Relaxed structures from a DFT study of cyclo[CH2CH2CH2CHCHCH] adsorbed on Mo(110)

They can include metastable forms and reference structures, such as a clean host or a free molecule. Learned potentials proposed many of the starting structures, and made any amorphous part.

A slab (C6H9Mo64), relaxed in rev-vdW-DF2 with the first 32 atoms held:
79
Lattice="10.9074 0 0 -3.6358 10.2836 0 0 0 25" pbc="T T F"
Mo 0 0 6
Mo 2.727 0 6
Mo 5.454 0 6
Mo 8.181 0 6
Mo -0.909 2.571 6
Mo 1.818 2.571 6
Mo 4.545 2.571 6
Mo 7.272 2.571 6
Mo -1.818 5.142 6
Mo 0.909 5.142 6
Mo 3.636 5.142 6
Mo 6.363 5.142 6
Mo -2.727 7.713 6
Mo 0 7.713 6
Mo 2.727 7.713 6
Mo 5.454 7.713 6
Mo 0.909 1.285 8.226
Mo 3.636 1.285 8.226
Mo 6.363 1.285 8.226
Mo 9.089 1.285 8.226
Mo 0 3.856 8.226
Mo 2.727 3.856 8.226
Mo 5.454 3.856 8.226
Mo 8.181 3.856 8.226
Mo -0.909 6.427 8.226
Mo 1.818 6.427 8.226
Mo 4.545 6.427 8.226
Mo 7.272 6.427 8.226
Mo -1.818 8.998 8.226
Mo 0.909 8.998 8.226
Mo 3.636 8.998 8.226
Mo 6.363 8.998 8.226
Mo 8.182 0.022 10.444
Mo 2.707 7.704 10.444
Mo 0.001 0.002 10.457
Mo -0.904 2.57 10.477
Mo 1.815 2.573 10.457
Mo 4.554 2.568 10.458
Mo 7.273 2.568 10.467
Mo -1.817 5.141 10.473
Mo 0.912 5.137 10.477
Mo 3.634 5.14 10.457
Mo 6.363 5.142 10.455
Mo -2.727 7.713 10.455
Mo 0.003 7.712 10.467
Mo 5.439 7.723 10.468
Mo -0.904 10.276 10.458
Mo 1.831 10.275 10.477
Mo 3.604 1.308 12.547
Mo 0.909 1.283 12.612
Mo 9.112 1.255 12.619
Mo 0.008 3.851 12.619
Mo 2.729 3.857 12.612
Mo 5.455 3.879 12.582
Mo 8.182 3.871 12.597
Mo -0.922 6.421 12.597
Mo 1.854 6.416 12.619
Mo 4.592 6.399 12.589
Mo 7.288 6.416 12.615
Mo -1.839 8.989 12.582
Mo 6.405 8.963 12.589
Mo 6.381 1.266 12.687
Mo 0.933 8.987 12.687
Mo 3.652 8.987 12.686
H 5.558 1.66 14.438
H 0.286 9.627 14.439
C 7.346 0.201 14.618
C 2.259 8.43 14.617
C 3.619 9.009 14.801
H 8.338 0.588 14.927
H 2.225 7.366 14.925
C 6.207 1.029 15.191
C 1.098 9.227 15.191
H 4.342 8.498 15.443
H 6.612 1.838 15.818
H 0.472 8.575 15.819
C 5.183 0.189 15.958
H 4.309 0.807 16.224
H 2.02 10.139 16.897

A slab (C6H9Mo64), relaxed in rev-vdW-DF2 with the first 32 atoms held:
79
Lattice="10.9074 0 0 -3.6358 10.2836 0 0 0 25" pbc="T T F"
Mo 0 0 6
Mo 2.727 0 6
Mo 5.454 0 6
Mo 8.181 0 6
Mo -0.909 2.571 6
Mo 1.818 2.571 6
Mo 4.545 2.571 6
Mo 7.272 2.571 6
Mo -1.818 5.142 6
Mo 0.909 5.142 6
Mo 3.636 5.142 6
Mo 6.363 5.142 6
Mo -2.727 7.713 6
Mo 0 7.713 6
Mo 2.727 7.713 6
Mo 5.454 7.713 6
Mo 0.909 1.285 8.226
Mo 3.636 1.285 8.226
Mo 6.363 1.285 8.226
Mo 9.089 1.285 8.226
Mo 0 3.856 8.226
Mo 2.727 3.856 8.226
Mo 5.454 3.856 8.226
Mo 8.181 3.856 8.226
Mo -0.909 6.427 8.226
Mo 1.818 6.427 8.226
Mo 4.545 6.427 8.226
Mo 7.272 6.427 8.226
Mo -1.818 8.998 8.226
Mo 0.909 8.998 8.226
Mo 3.636 8.998 8.226
Mo 6.363 8.998 8.226
Mo 4.536 2.555 10.437
Mo 6.379 5.161 10.444
Mo 8.175 0.002 10.455
Mo 10.904 0.003 10.463
Mo -0.907 2.577 10.46
Mo 1.817 2.578 10.463
Mo 7.261 2.587 10.477
Mo -1.805 5.139 10.466
Mo 0.916 5.136 10.465
Mo 3.643 5.13 10.479
Mo -2.728 7.717 10.476
Mo -0.001 7.71 10.467
Mo 2.729 7.709 10.457
Mo 5.445 7.718 10.454
Mo -0.92 10.27 10.465
Mo 1.817 10.273 10.463
Mo 6.42 1.242 12.621
Mo 0.886 1.296 12.606
Mo 3.601 1.294 12.583
Mo 9.102 1.28 12.602
Mo 0.023 3.847 12.612
Mo 8.177 3.83 12.643
Mo 2.745 3.874 12.644
Mo -0.904 6.422 12.603
Mo 1.804 6.43 12.601
Mo 4.514 6.462 12.606
Mo 7.257 6.457 12.566
Mo -1.813 8.99 12.607
Mo 0.916 8.996 12.602
Mo 3.639 8.993 12.614
Mo 6.36 9.008 12.606
Mo 5.457 3.826 12.679
C 5.723 2.672 14.467
C 4.268 2.962 14.567
C 6.625 3.818 14.638
H 6.095 1.627 14.712
H 3.698 1.994 14.689
H 7.696 3.482 14.75
H 4.495 5.825 14.886
H 6.827 5.786 15.546
H 2.808 4.235 15.59
C 3.863 3.924 15.694
C 6.258 4.852 15.697
C 4.76 5.163 15.748
H 4.527 5.758 16.646
H 3.935 3.381 16.657
H 6.569 4.451 16.683

A slab (C6H9Mo64), relaxed in rev-vdW-DF2 with the first 32 atoms held:
79
Lattice="10.9074 0 0 -3.6358 10.2836 0 0 0 25" pbc="T T F"
Mo 0 0 6
Mo 2.727 0 6
Mo 5.454 0 6
Mo 8.181 0 6
Mo -0.909 2.571 6
Mo 1.818 2.571 6
Mo 4.545 2.571 6
Mo 7.272 2.571 6
Mo -1.818 5.142 6
Mo 0.909 5.142 6
Mo 3.636 5.142 6
Mo 6.363 5.142 6
Mo -2.727 7.713 6
Mo 0 7.713 6
Mo 2.727 7.713 6
Mo 5.454 7.713 6
Mo 0.909 1.285 8.226
Mo 3.636 1.285 8.226
Mo 6.363 1.285 8.226
Mo 9.089 1.285 8.226
Mo 0 3.856 8.226
Mo 2.727 3.856 8.226
Mo 5.454 3.856 8.226
Mo 8.181 3.856 8.226
Mo -0.909 6.427 8.226
Mo 1.818 6.427 8.226
Mo 4.545 6.427 8.226
Mo 7.272 6.427 8.226
Mo -1.818 8.998 8.226
Mo 0.909 8.998 8.226
Mo 3.636 8.998 8.226
Mo 6.363 8.998 8.226
Mo 0.013 0.005 10.449
Mo 5.453 0 10.455
Mo 1.818 2.574 10.473
Mo 4.547 2.573 10.471
Mo 7.272 2.566 10.458
Mo 9.996 2.566 10.458
Mo 0.91 5.139 10.458
Mo 3.628 5.133 10.455
Mo 6.357 5.149 10.48
Mo 9.079 5.143 10.458
Mo 0.004 7.716 10.458
Mo 2.736 7.707 10.47
Mo 5.45 7.694 10.453
Mo 8.178 7.718 10.458
Mo -0.906 10.279 10.472
Mo 4.549 10.277 10.467
Mo 0.899 1.307 12.587
Mo 3.641 1.28 12.604
Mo 6.366 1.279 12.61
Mo 9.084 1.293 12.598
Mo 5.453 3.845 12.587
Mo 8.191 3.832 12.591
Mo 0.004 3.86 12.611
Mo 2.73 3.856 12.607
Mo -0.872 6.411 12.584
Mo 1.796 6.417 12.6
Mo -1.81 8.991 12.623
Mo 0.908 8.986 12.615
Mo 3.558 9.025 12.625
Mo 6.368 8.982 12.629
Mo 4.52 6.444 12.677
Mo 7.345 6.406 12.678
H 4.664 5.81 14.522
C 4.827 8.149 14.506
H 7.445 5.804 14.572
C 7.312 8.137 14.612
C 6.073 8.911 14.747
H 3.93 8.771 14.781
H -2.688 8.7 14.916
C 7.29 6.739 15.24
C 4.755 6.773 15.176
H 6.043 9.845 15.315
H 3.83 6.699 15.768
H 8.172 6.633 15.892
C 5.999 6.492 16.024
H 5.974 5.457 16.399
H 5.988 7.169 16.895

A slab (C6H9Mo64), relaxed in rev-vdW-DF2 with the first 32 atoms held:
79
Lattice="10.9074 0 0 -3.6358 10.2836 0 0 0 25" pbc="T T F"
Mo 0 0 6
Mo 2.727 0 6
Mo 5.454 0 6
Mo 8.181 0 6
Mo -0.909 2.571 6
Mo 1.818 2.571 6
Mo 4.545 2.571 6
Mo 7.272 2.571 6
Mo -1.818 5.142 6
Mo 0.909 5.142 6
Mo 3.636 5.142 6
Mo 6.363 5.142 6
Mo -2.727 7.713 6
Mo 0 7.713 6
Mo 2.727 7.713 6
Mo 5.454 7.713 6
Mo 0.909 1.285 8.226
Mo 3.636 1.285 8.226
Mo 6.363 1.285 8.226
Mo 9.089 1.285 8.226
Mo 0 3.856 8.226
Mo 2.727 3.856 8.226
Mo 5.454 3.856 8.226
Mo 8.181 3.856 8.226
Mo -0.909 6.427 8.226
Mo 1.818 6.427 8.226
Mo 4.545 6.427 8.226
Mo 7.272 6.427 8.226
Mo -1.818 8.998 8.226
Mo 0.909 8.998 8.226
Mo 3.636 8.998 8.226
Mo 6.363 8.998 8.226
Mo 5.467 7.717 10.448
Mo 0.001 0.003 10.473
Mo 2.73 0.002 10.471
Mo -0.908 2.568 10.458
Mo 1.811 2.562 10.455
Mo 4.539 2.579 10.48
Mo 7.261 2.572 10.458
Mo -1.814 5.146 10.458
Mo 0.919 5.136 10.471
Mo 3.632 5.122 10.453
Mo 6.36 5.147 10.457
Mo -2.724 7.708 10.472
Mo 0 7.713 10.455
Mo 2.732 7.705 10.467
Mo 1.819 10.279 10.458
Mo 4.542 10.279 10.458
Mo 0.913 1.285 12.607
Mo 3.636 1.274 12.586
Mo 6.374 1.261 12.591
Mo 9.094 1.289 12.611
Mo -0.021 3.845 12.6
Mo 8.218 3.841 12.584
Mo -0.909 6.415 12.615
Mo 4.551 6.413 12.626
Mo 7.279 6.421 12.623
Mo 1.741 6.451 12.626
Mo -1.813 8.993 12.604
Mo 0.913 8.992 12.61
Mo 3.63 9.006 12.598
Mo 6.353 9.02 12.587
Mo 5.527 3.836 12.677
Mo 2.702 3.874 12.68
H 2.859 3.231 14.518
C 3.01 5.571 14.507
H 5.643 3.236 14.57
C 5.495 5.569 14.609
C 4.254 6.337 14.745
H 2.111 6.191 14.784
H 6.401 6.137 14.912
C 2.944 4.195 15.175
C 5.481 4.171 15.236
H 4.221 7.271 15.315
H 2.021 4.114 15.768
H 6.363 4.071 15.889
C 4.191 3.917 16.02
H 4.171 2.881 16.394
H 4.178 4.591 16.894

A slab (C6H9Mo64), relaxed in rev-vdW-DF2 with the first 32 atoms held:
79
Lattice="10.9074 0 0 -3.6358 10.2836 0 0 0 25" pbc="T T F"
Mo 0 0 6
Mo 2.727 0 6
Mo 5.454 0 6
Mo 8.181 0 6
Mo -0.909 2.571 6
Mo 1.818 2.571 6
Mo 4.545 2.571 6
Mo 7.272 2.571 6
Mo -1.818 5.142 6
Mo 0.909 5.142 6
Mo 3.636 5.142 6
Mo 6.363 5.142 6
Mo -2.727 7.713 6
Mo 0 7.713 6
Mo 2.727 7.713 6
Mo 5.454 7.713 6
Mo 0.909 1.285 8.226
Mo 3.636 1.285 8.226
Mo 6.363 1.285 8.226
Mo 9.089 1.285 8.226
Mo 0 3.856 8.226
Mo 2.727 3.856 8.226
Mo 5.454 3.856 8.226
Mo 8.181 3.856 8.226
Mo -0.909 6.427 8.226
Mo 1.818 6.427 8.226
Mo 4.545 6.427 8.226
Mo 7.272 6.427 8.226
Mo -1.818 8.998 8.226
Mo 0.909 8.998 8.226
Mo 3.636 8.998 8.226
Mo 6.363 8.998 8.226
Mo 7.251 2.546 10.448
Mo 9.077 5.119 10.427
Mo 0.015 7.731 10.445
Mo 0.011 0.002 10.467
Mo 2.72 0.01 10.468
Mo -0.906 2.579 10.466
Mo 1.808 2.581 10.474
Mo 4.54 2.572 10.466
Mo 0.893 5.143 10.482
Mo 3.632 5.144 10.461
Mo 6.354 5.138 10.468
Mo -2.713 7.707 10.475
Mo 2.735 7.703 10.456
Mo 5.458 7.709 10.455
Mo 1.82 10.281 10.476
Mo 4.553 10.283 10.467
Mo 0.898 1.296 12.605
Mo 3.63 1.297 12.609
Mo 6.355 1.296 12.6
Mo 9.112 1.266 12.604
Mo 8.197 3.813 12.575
Mo 2.745 3.855 12.598
Mo 5.453 3.868 12.602
Mo 1.871 6.436 12.602
Mo 4.544 6.438 12.617
Mo -0.94 6.454 12.634
Mo 7.216 6.488 12.629
Mo 0.948 9.005 12.558
Mo 3.658 9.01 12.606
Mo 6.374 9.002 12.613
Mo -0.005 3.906 12.709
Mo -1.819 8.99 12.655
C -1.544 4.757 14.445
C -2.099 6.138 14.453
H 8.511 4.028 14.644
H 7.711 6.247 14.714
C -1.204 7.263 14.714
H 0.592 4.176 14.804
H 0.977 7.014 14.958
H -1.738 8.203 14.969
C -0.368 4.438 15.367
C 0.041 6.981 15.566
H -0.577 3.532 15.957
C -0.046 5.628 16.286
H 0.169 7.788 16.308
H 0.894 5.435 16.826
H -0.851 5.686 17.04
